Relaxed structures: C2/m Al2O3(100) on Fm-3m SrO(100)

4 cells of Al2O3(100) on 5 of SrO(100), with [02-1] along [01-3]; the film is strained by +2.6% and −0.9% in the plane and −1.1% along its normal. The learned potential PET-MAD placed the film on the substrate, for up to three pairs of terminations. DFT then relaxed up to 6 Å on each side of the interface, with the rest of the substrate held and the rest of the film rigid, and the same atoms of each slab alone.

The interface (64 Al, 131 O and 35 Sr atoms), relaxed in r2SCAN+rVV10:
230
Lattice="3.6408 7.2816 0 -7.2816 3.6408 0 0 0 51.84" pbc="T T F"
Sr 0 0 6.53
Sr -3.641 3.641 6.53
Sr 0 3.641 6.53
Sr -3.641 7.282 6.53
Sr 0 7.282 6.53
O -1.821 1.816 6.601
O -5.462 5.457 6.601
O -1.822 5.457 6.601
O 1.819 5.457 6.601
O -1.822 9.098 6.601
O -0.001 0.001 9.081
Sr -1.82 1.822 9.08
O -3.642 3.642 9.081
O -0.001 3.642 9.081
Sr -5.461 5.463 9.08
Sr -1.82 5.463 9.08
Sr 1.821 5.463 9.08
O -3.642 7.283 9.081
O -0.001 7.283 9.081
Sr -1.82 9.104 9.08
Sr 0 0 11.661
O -1.82 1.82 11.661
Sr -3.641 3.641 11.661
Sr 0 3.641 11.661
O -5.461 5.461 11.661
O -1.82 5.461 11.661
O 1.82 5.461 11.661
Sr -3.641 7.282 11.661
Sr 0 7.282 11.661
O -1.82 9.102 11.661
O 0 0 14.236
Sr -1.82 1.82 14.236
O -3.641 3.641 14.236
O 0 3.641 14.236
Sr -5.461 5.461 14.236
Sr -1.82 5.461 14.236
Sr 1.82 5.461 14.236
O -3.641 7.282 14.236
O 0 7.282 14.236
Sr -1.82 9.102 14.236
Sr 0 0 16.81
O -1.82 1.82 16.81
Sr -3.641 3.641 16.81
Sr 0 3.641 16.81
O -5.461 5.461 16.81
O -1.82 5.461 16.81
O 1.82 5.461 16.81
Sr -3.641 7.282 16.81
Sr 0 7.282 16.81
O -1.82 9.102 16.81
Sr -1.82 5.46 19.335
Sr -1.813 1.787 19.366
O 0.067 3.628 19.401
O -3.66 3.678 19.386
Sr -5.462 5.456 19.391
Sr 1.822 5.462 19.391
O 0.02 7.24 19.388
O -3.707 7.29 19.399
O 3.641 7.28 19.425
Sr -1.828 9.131 19.363
O -1.792 1.725 21.744
O -1.82 5.457 21.714
O -1.85 9.188 21.737
Sr -3.552 3.635 21.935
Sr -0.094 7.282 21.94
Sr -0.115 3.6 21.97
Sr -3.526 7.316 21.972
Sr -3.639 10.916 22.198
O 1.647 5.303 22.449
O -5.272 5.598 22.445
Al 1.473 5.096 24.334
Al -5.111 5.789 24.331
O 0.535 3.232 24.414
O -4.171 7.653 24.429
O -5.799 3.98 24.545
O -3.36 4.808 24.483
O -0.27 6.072 24.468
O 2.165 6.902 24.572
O -1.148 8.663 24.628
O -2.481 2.217 24.662
Al -4.13 3.123 24.95
Al 0.491 7.756 24.954
Al -1.81 5.441 25.274
Al -0.9 2.733 25.378
Al -2.722 8.151 25.373
Al -3.631 10.904 25.492
O -1.342 4.121 26.344
O -2.249 6.774 26.339
O -0.427 1.392 26.405
O 1.365 5.01 26.415
O -5.045 5.853 26.412
O -3.155 9.505 26.401
O -4.132 3.146 26.708
O 0.441 7.719 26.711
Al -5.458 7.258 27.368
Al -4.564 4.608 27.55
Al 0.945 6.279 27.549
Al 0.018 9.089 27.702
Al -1.418 4.072 28.221
Al -2.358 6.771 28.215
Al -0.506 1.334 28.254
O -3.034 5.05 28.315
O 2.443 6.844 28.31
O -3.971 7.738 28.254
Al -3.27 9.484 28.25
O -2.087 2.33 28.357
O 0.351 3.14 28.372
O -6.057 4.048 28.411
O -0.582 5.832 28.407
O -1.528 8.561 28.433
O -0.364 1.377 30.16
O -1.274 4.107 30.16
O -2.185 6.838 30.16
O -3.095 9.568 30.16
O -4.282 3.097 30.272
Al 0.487 3.17 30.33
Al -5.885 4.08 30.33
O 1.179 4.917 30.272
O -5.192 5.827 30.272
Al -0.423 5.9 30.33
O 0.269 7.648 30.272
Al -1.333 8.631 30.33
Al -2.769 3.599 31.043
Al 2.692 5.42 31.043
Al -3.68 6.33 31.043
Al 1.782 8.15 31.043
O -2.262 2.252 32.033
O -3.172 4.982 32.033
O 2.289 6.803 32.033
O -4.082 7.713 32.033
O 0.377 3.14 32.18
O -5.995 4.051 32.18
O -0.533 5.871 32.18
O -1.444 8.601 32.18
Al 0.883 1.793 33.171
Al -0.027 4.523 33.171
Al -0.938 7.254 33.171
Al -1.848 9.984 33.171
Al -2.373 2.22 33.883
O -3.974 3.204 33.939
Al -3.283 4.95 33.883
O 1.487 5.024 33.939
O -4.884 5.934 33.939
Al 2.178 6.771 33.883
Al -4.193 7.681 33.883
O 0.577 7.755 33.939
O -0.611 1.285 34.053
O -1.522 4.016 34.053
O -2.432 6.746 34.053
O -3.342 9.477 34.053
O -2.207 2.279 35.802
O -3.117 5.01 35.802
O 2.344 6.83 35.802
O -4.027 7.741 35.802
O 0.247 3.089 35.914
O -6.124 3.999 35.914
O -0.663 5.82 35.914
O -1.573 8.55 35.914
Al -0.446 1.342 35.971
Al -1.356 4.072 35.971
Al -2.266 6.803 35.971
Al -3.176 9.534 35.971
Al 1.76 3.592 36.684
Al -4.612 4.502 36.684
Al 0.849 6.322 36.684
Al -0.061 9.053 36.684
O -4.104 3.155 37.675
O 1.357 4.975 37.675
O -5.015 5.885 37.675
O 0.447 7.706 37.675
O -0.555 1.312 37.822
O -1.466 4.043 37.822
O -2.376 6.774 37.822
O -3.286 9.504 37.822
Al -0.96 2.696 38.812
Al -1.87 5.426 38.812
Al 3.591 7.247 38.812
Al -2.78 8.157 38.812
Al -4.215 3.123 39.525
Al 1.246 4.943 39.525
Al -5.125 5.853 39.525
Al 0.336 7.673 39.525
O 0.555 3.196 39.581
O -5.816 4.107 39.581
O -0.355 5.927 39.581
O -1.265 8.658 39.581
O -2.454 2.188 39.694
O -3.364 4.919 39.694
O 2.097 6.739 39.694
O -4.274 7.649 39.694
O -4.055 3.175 41.437
O 1.407 4.995 41.437
O -4.965 5.905 41.437
O 0.496 7.726 41.437
O -0.715 1.252 41.527
O -1.626 3.983 41.527
O -2.536 6.714 41.527
O -3.446 9.444 41.527
Al -2.306 2.239 41.635
Al -3.216 4.97 41.635
Al 2.245 6.79 41.635
Al -4.126 7.7 41.635
Al 0.802 1.758 42.265
Al -0.108 4.489 42.265
Al -1.019 7.219 42.265
Al -1.929 9.95 42.265
O 0.383 3.135 43.242
O -5.989 4.045 43.242
O -0.527 5.866 43.242
O -1.437 8.596 43.242
O -2.397 2.208 43.508
O -3.307 4.939 43.508
O 2.154 6.759 43.508
O -4.217 7.67 43.508
Al -2.839 3.578 44.529
Al 2.622 5.398 44.529
Al -3.749 6.309 44.529
Al 1.712 8.129 44.529
Al 0.355 3.126 45.057
Al -6.016 4.037 45.057
Al -0.555 5.857 45.057
Al -1.465 8.588 45.057
O -0.371 1.367 45.295
O -4.386 3.063 45.321
O -1.282 4.097 45.295
O 1.075 4.883 45.321
O -5.296 5.793 45.321
O -2.192 6.828 45.295
O 0.165 7.614 45.321
O -3.102 9.559 45.295

The strained slab of C2/m Al2O3(100) alone (64 Al and 96 O atoms), relaxed in r2SCAN+rVV10:
160
Lattice="3.6408 7.2816 0 -7.2816 3.6408 0 0 0 34.56" pbc="T T F"
O -2.45 2.19 6.914
O 0.651 3.224 6.891
O -5.721 4.134 6.891
O -3.36 4.921 6.914
O -0.259 5.954 6.891
O 2.101 6.741 6.914
O -4.27 7.651 6.914
O -1.17 8.685 6.891
Al -4.089 3.161 7.15
Al 1.372 4.981 7.15
Al -4.999 5.891 7.15
Al 0.462 7.712 7.15
Al -0.895 2.709 7.679
Al -1.805 5.439 7.679
Al -2.715 8.17 7.679
Al -3.625 10.9 7.679
O -0.425 1.348 8.699
O -1.335 4.079 8.699
O -2.245 6.809 8.699
O -3.155 9.54 8.699
O -4.113 3.153 8.963
O 1.348 4.973 8.963
O -5.023 5.884 8.963
O 0.438 7.704 8.963
Al -4.531 4.531 9.942
Al 0.93 6.351 9.942
Al -5.441 7.261 9.942
Al 0.02 9.082 9.942
Al -0.513 1.319 10.573
Al -1.423 4.049 10.573
Al -2.333 6.78 10.573
Al -3.244 9.511 10.573
O -2.103 2.306 10.672
O -3.013 5.036 10.672
O 2.448 6.857 10.673
O -3.923 7.767 10.672
O 0.323 3.113 10.765
O -6.048 4.024 10.765
O -0.587 5.844 10.765
O -1.497 8.574 10.765
O -0.363 1.371 12.513
O -1.273 4.102 12.513
O -2.183 6.832 12.513
O -3.093 9.563 12.513
O -4.28 3.091 12.625
O 1.181 4.912 12.625
O -5.19 5.822 12.625
O 0.271 7.642 12.625
Al 0.489 3.164 12.683
Al -5.883 4.074 12.683
Al -0.422 5.895 12.683
Al -1.332 8.625 12.683
Al -2.768 3.594 13.396
Al 2.694 5.414 13.396
Al -3.678 6.324 13.396
Al 1.783 8.145 13.396
O -2.26 2.247 14.386
O -3.17 4.977 14.386
O 2.291 6.798 14.386
O -4.08 7.708 14.386
O 0.379 3.135 14.533
O -5.993 4.045 14.533
O -0.532 5.865 14.533
O -1.442 8.596 14.533
Al 0.885 1.787 15.523
Al -0.026 4.518 15.523
Al -0.936 7.249 15.523
Al -1.846 9.979 15.523
Al -2.371 2.214 16.236
Al -3.281 4.945 16.236
Al 2.18 6.765 16.236
Al -4.191 7.676 16.236
O -3.972 3.198 16.292
O 1.489 5.019 16.292
O -4.882 5.929 16.292
O 0.579 7.749 16.292
O -0.61 1.28 16.405
O -1.52 4.01 16.405
O -2.43 6.741 16.405
O -3.34 9.472 16.405
O -2.205 2.274 18.154
O -3.115 5.005 18.154
O 2.346 6.825 18.154
O -4.026 7.735 18.154
Al -0.444 1.336 18.324
O 0.249 3.084 18.266
O -6.122 3.994 18.266
Al -1.354 4.067 18.324
O -0.661 5.814 18.266
Al -2.264 6.798 18.324
O -1.572 8.545 18.266
Al -3.174 9.528 18.324
Al 1.761 3.586 19.037
Al -4.61 4.497 19.037
Al 0.851 6.317 19.037
Al -0.059 9.048 19.037
O -4.103 3.149 20.027
O 1.359 4.97 20.027
O -5.013 5.88 20.027
O 0.448 7.7 20.027
O -0.554 1.307 20.174
O -1.464 4.038 20.174
O -2.374 6.768 20.174
O -3.284 9.499 20.174
Al -0.958 2.69 21.165
Al -1.868 5.421 21.165
Al 3.593 7.241 21.165
Al -2.778 8.151 21.165
Al -4.213 3.117 21.877
O 0.557 3.191 21.933
O -5.815 4.101 21.933
Al 1.248 4.938 21.877
Al -5.124 5.848 21.877
O -0.354 5.922 21.933
Al 0.338 7.668 21.877
O -1.264 8.652 21.933
O -2.452 2.183 22.047
O -3.362 4.913 22.047
O 2.099 6.734 22.047
O -4.272 7.644 22.047
O -4.053 3.169 23.79
O 1.408 4.99 23.79
O -4.963 5.9 23.79
O 0.498 7.72 23.79
O -0.714 1.247 23.879
O -1.624 3.978 23.879
O -2.534 6.708 23.879
O -3.444 9.439 23.879
Al -2.304 2.234 23.987
Al -3.214 4.964 23.987
Al 2.247 6.785 23.987
Al -4.125 7.695 23.987
Al 0.804 1.753 24.617
Al -0.107 4.483 24.617
Al -1.017 7.214 24.617
Al -1.927 9.944 24.617
O 0.385 3.13 25.595
O -5.987 4.04 25.595
O -0.525 5.86 25.595
O -1.436 8.591 25.595
O -2.395 2.203 25.86
O -3.305 4.934 25.86
O 2.156 6.754 25.86
O -4.215 7.664 25.86
Al -2.837 3.573 26.881
Al 2.624 5.393 26.881
Al -3.748 6.303 26.881
Al 1.714 8.124 26.881
Al 0.357 3.121 27.409
Al -6.015 4.031 27.409
Al -0.553 5.852 27.409
Al -1.464 8.582 27.409
O -0.37 1.361 27.647
O -1.28 4.092 27.647
O -2.19 6.823 27.647
O -3.1 9.553 27.647
O -4.385 3.057 27.674
O 1.077 4.878 27.674
O -5.295 5.788 27.674
O 0.167 7.608 27.674
